Relaxed structures from a DFT study of gaseous BCl3(thf); name: trichloro(tetrahydrofuran)boron

They can include metastable forms and fragments. An ion may have rearranged or come apart. Learned potentials proposed many of the starting structures.

The neutral form of BCl3(thf) (1 B, 4 C, 3 Cl, 8 H and 1 O atoms, singlet), relaxed in ωB97X-D3(BJ):
17
pbc="F F F"
B -0.769 -1.982 0.369
Cl -2.566 -2.008 0.634
Cl 0.177 -2.024 1.944
Cl -0.204 -3.23 -0.825
C 1.278 1.027 -0.134
C -0.081 1.729 -0.127
C -1.02 0.625 0.32
O -0.443 -0.585 -0.292
C 0.953 -0.34 -0.709
H 1.66 0.921 0.893
H 2.035 1.55 -0.736
H -0.122 2.59 0.556
H -0.348 2.078 -1.137
H -1.015 0.473 1.409
H -2.05 0.703 -0.045
H 0.95 -0.369 -1.806
H 1.565 -1.158 -0.314

The cation of BCl3(thf) (1 B, 4 C, 3 Cl, 8 H and 1 O atoms, charge +1, doublet), relaxed in ωB97X-D3(BJ):
17
pbc="F F F"
B -0.74 -1.986 -0.203
Cl -2.433 -2.233 0.157
Cl 0.471 -3.085 0.773
Cl -0.044 -2.876 -1.698
C 1.193 1.191 0.179
C -0.236 1.738 0.235
C -1.081 0.513 0.52
O -0.32 -0.577 -0.192
C 1.047 -0.105 -0.592
H 1.582 0.996 1.19
H 1.89 1.872 -0.33
H -0.371 2.493 1.021
H -0.525 2.189 -0.727
H -1.108 0.223 1.579
H -2.087 0.518 0.09
H 1.008 0.026 -1.682
H 1.753 -0.896 -0.318

The anion of BCl3(thf) (1 B, 4 C, 3 Cl, 8 H and 1 O atoms, charge -1, doublet), relaxed in ωB97X-D3(BJ):
17
pbc="F F F"
B -1.05 -1.976 0.638
Cl -2.928 -2.185 0.87
Cl -0.328 -1.671 2.378
Cl -0.341 -3.564 -0.035
C 1.13 1.347 -0.778
C 0.098 1.262 0.369
C -1.115 0.39 0.055
O -0.745 -0.932 -0.258
C 1.891 0.082 -1.01
H 1.839 2.161 -0.528
H 0.611 1.656 -1.703
H 0.586 0.873 1.277
H -0.265 2.281 0.601
H -1.815 0.413 0.909
H -1.654 0.809 -0.818
H 1.558 -0.641 -1.759
H 2.529 -0.305 -0.208

The neutral form of BCl2(thf) (1 B, 4 C, 2 Cl, 8 H and 1 O atoms, doublet), relaxed in ωB97X-D3(BJ):
16
pbc="F F F"
B -2.103 -0.834 -0.441
Cl -2.194 -2.589 -0.827
Cl -2.628 -0.345 1.236
C 0.73 1.282 0.353
C 1.527 -0.023 0.262
C 0.436 -1.071 0.137
O -0.623 -0.382 -0.629
C -0.384 1.068 -0.657
H 0.303 1.401 1.361
H 1.329 2.174 0.119
H 2.16 -0.205 1.142
H 2.171 -0.025 -0.632
H 0.701 -1.969 -0.433
H -0.003 -1.351 1.105
H -0.089 1.311 -1.688
H -1.332 1.559 -0.408

The cation of BCl2(thf) (1 B, 4 C, 2 Cl, 8 H and 1 O atoms, charge +1, singlet), relaxed in ωB97X-D3(BJ):
16
pbc="F F F"
B -1.999 -1.007 -0.382
Cl -2.086 -2.702 -0.149
Cl -3.301 -0.013 -0.885
C 0.86 1.262 0.426
C 1.585 -0.031 0.042
C 0.536 -1.106 0.223
O -0.744 -0.374 -0.141
C -0.503 1.123 -0.216
H 0.764 1.354 1.519
H 1.371 2.16 0.052
H 2.457 -0.233 0.68
H 1.928 0.002 -1.004
H 0.603 -1.961 -0.457
H 0.395 -1.436 1.261
H -0.53 1.367 -1.286
H -1.336 1.594 0.317

The anion of BCl2(thf) (1 B, 4 C, 2 Cl, 8 H and 1 O atoms, charge -1, triplet), relaxed in ωB97X-D3(BJ):
16
pbc="F F F"
B -1.994 -1.414 -0.666
Cl -2.03 -3.292 -0.378
Cl -2.869 -0.556 0.799
C 0.789 1.376 0.477
C 1.335 0.002 0.027
C 0.305 -1.121 0.08
O -0.698 -0.909 -0.889
C -0.223 1.972 -0.446
H 0.349 1.259 1.483
H 1.651 2.064 0.581
H 2.185 -0.274 0.681
H 1.731 0.078 -1.002
H 0.801 -2.095 -0.101
H -0.139 -1.166 1.093
H 0.094 2.3 -1.444
H -1.287 1.776 -0.296
